Relaxed structures: C2/m AlNbO4(001) on Fm-3m MgSe(100)

2 cells of AlNbO4(001) on 3 of MgSe(100), with [010] along [011]; the film is strained by +2.6% and −4.5% in the plane and +1.1% along its normal. The learned potential PET-MAD placed the film on the substrate, for up to three pairs of terminations. DFT then relaxed up to 6 Å on each side of the interface, with the rest of the substrate held and the rest of the film rigid, and the same atoms of each slab alone.

The interface (12 Al, 21 Mg, 12 Nb, 48 O and 21 Se atoms), relaxed in r2SCAN+rVV10:
114
Lattice="3.8544 0 0 0 11.5633 0 0 0 50.4" pbc="T T F"
Se 1.933 1.92 6.987
Se 1.933 5.774 6.987
Se 1.933 9.629 6.987
Mg 0.005 3.851 7.2
Mg 0.005 7.705 7.2
Mg 0.005 11.559 7.2
Mg 1.928 1.928 9.724
Mg 1.928 5.783 9.724
Mg 1.928 9.637 9.724
Se 3.853 3.852 9.831
Se 3.853 7.706 9.831
Se 3.853 11.561 9.831
Mg 0 0 12.518
Se 1.927 1.927 12.518
Mg 0 3.854 12.518
Se 1.927 5.782 12.518
Mg 0 7.709 12.518
Se 1.927 9.636 12.518
Se 0 0 15.244
Mg 1.927 1.927 15.244
Se 0 3.854 15.244
Mg 1.927 5.782 15.244
Se 0 7.709 15.244
Mg 1.927 9.636 15.244
Mg 0 0 17.969
Se 1.927 1.927 17.969
Mg 0 3.854 17.969
Se 1.927 5.782 17.969
Mg 0 7.709 17.969
Se 1.927 9.636 17.969
Se 3.854 7.695 20.632
Se 3.854 0.024 20.66
Mg 1.927 5.746 20.749
Mg 1.927 9.648 20.685
Mg 1.926 1.956 20.755
Se 3.854 3.849 20.779
Mg 3.853 7.725 23.212
Mg 3.852 11.539 23.285
Se 1.926 9.634 23.362
Se 1.925 1.878 23.525
Se 1.926 5.826 23.491
Mg 3.853 3.839 23.639
O 3.849 3.795 25.95
O 3.848 0.155 26.322
O 1.92 9.562 26.372
O 3.848 7.375 26.51
O 1.921 5.817 26.625
Al 1.921 11.318 26.641
O 1.921 1.651 26.704
Al 3.848 5.488 26.656
Nb 3.848 2.125 26.877
Nb 1.921 7.825 26.971
O 3.848 5.269 28.441
O 1.921 11.192 28.437
O 3.848 2.3 28.666
O 1.921 7.986 28.755
Nb 3.848 5.525 30.21
Nb 1.92 11.319 30.215
O 3.848 0.207 30.398
O 1.92 5.958 30.427
Al 3.848 2.067 30.538
Al 1.921 7.829 30.589
O 1.92 1.786 30.785
O 3.848 7.555 30.806
O 3.848 3.811 30.881
O 1.921 9.595 30.873
O 3.848 5.681 32.514
O 1.921 11.463 32.514
O 3.847 1.954 32.571
O 1.92 7.735 32.571
Al 1.921 1.668 32.785
Al 3.848 7.45 32.785
O 1.921 3.546 32.97
O 3.848 9.327 32.97
Nb 3.849 3.976 33.201
Nb 1.922 9.758 33.201
O 1.918 1.484 34.619
O 3.845 7.266 34.619
O 3.847 4.13 34.991
O 1.92 9.912 34.991
Nb 1.921 1.641 36.408
Nb 3.848 7.423 36.408
O 3.847 2.067 36.639
O 1.919 7.849 36.639
Al 3.846 3.948 36.824
Al 1.919 9.73 36.824
O 1.92 3.66 37.036
O 3.848 9.442 37.036
O 3.847 5.717 37.093
O 1.92 11.499 37.093
O 1.92 1.8 38.743
O 3.847 7.582 38.743
O 3.846 3.838 38.804
O 1.919 9.62 38.804
Al 1.92 3.561 39.032
Al 3.847 9.343 39.032
O 1.919 5.43 39.189
O 3.846 11.212 39.189
Nb 1.919 0.085 39.398
Nb 3.846 5.867 39.398
O 1.916 3.376 40.887
O 3.843 9.158 40.887
O 1.917 0.262 41.179
O 3.844 6.044 41.179
Nb 1.915 3.538 42.676
Nb 3.842 9.319 42.676
Al 1.915 0.124 42.965
O 3.844 4.007 43.049
Al 3.842 5.905 42.965
O 1.916 9.788 43.049
O 1.918 5.522 43.202
O 3.845 11.303 43.202
O 1.916 1.855 43.443
O 3.843 7.636 43.443

The strained slab of C2/m AlNbO4(001) alone (12 Al, 12 Nb and 48 O atoms), relaxed in r2SCAN+rVV10:
72
Lattice="3.8544 0 0 0 11.5633 0 0 0 30.72" pbc="T T F"
O 3.848 3.769 6.717
O 1.92 9.551 6.717
O 3.848 0.102 6.968
O 1.921 5.883 6.968
O 1.921 1.615 7.124
O 3.848 7.397 7.124
Al 3.848 5.501 7.197
Al 1.921 11.283 7.197
Nb 3.848 2.087 7.486
Nb 1.921 7.868 7.486
O 3.848 5.357 8.989
O 1.921 11.139 8.989
O 3.848 2.251 9.278
O 1.921 8.033 9.278
Nb 3.848 5.541 10.768
Nb 1.921 11.322 10.768
O 3.848 0.196 10.973
O 1.921 5.978 10.973
Al 3.849 2.065 11.123
Al 1.921 7.846 11.123
O 1.921 1.787 11.356
O 3.849 3.822 11.433
O 3.849 7.568 11.356
O 1.921 9.604 11.433
O 3.848 1.961 13.129
O 3.849 5.688 13.072
O 1.921 7.743 13.129
O 1.922 11.47 13.072
Al 1.922 1.676 13.343
Al 3.849 7.457 13.343
O 1.922 3.553 13.528
O 3.849 9.335 13.528
Nb 3.85 3.984 13.759
Nb 1.923 9.765 13.759
O 1.919 1.492 15.177
O 3.846 7.274 15.177
O 3.848 4.138 15.549
O 1.921 9.919 15.549
Nb 1.922 1.649 16.965
Nb 3.849 7.43 16.965
O 3.848 2.075 17.197
O 1.92 7.856 17.197
Al 3.847 3.956 17.382
Al 1.92 9.737 17.382
O 1.921 3.668 17.594
O 3.848 9.45 17.594
O 3.848 5.725 17.651
O 1.921 11.506 17.651
O 1.921 1.808 19.301
O 3.848 7.589 19.301
O 3.847 3.846 19.362
O 1.92 9.628 19.362
Al 1.921 3.569 19.59
Al 3.848 9.35 19.59
O 1.92 5.438 19.747
O 3.847 11.219 19.747
Nb 1.92 0.093 19.956
Nb 3.847 5.874 19.956
O 1.917 3.383 21.445
O 3.844 9.165 21.445
O 1.918 0.27 21.737
O 3.845 6.051 21.737
Nb 1.916 3.545 23.234
Nb 3.843 9.327 23.234
Al 1.916 0.131 23.523
Al 3.843 5.913 23.523
O 3.844 4.014 23.607
O 1.917 9.796 23.607
O 1.919 5.529 23.76
O 3.846 11.311 23.76
O 1.916 1.862 24
O 3.844 7.644 24
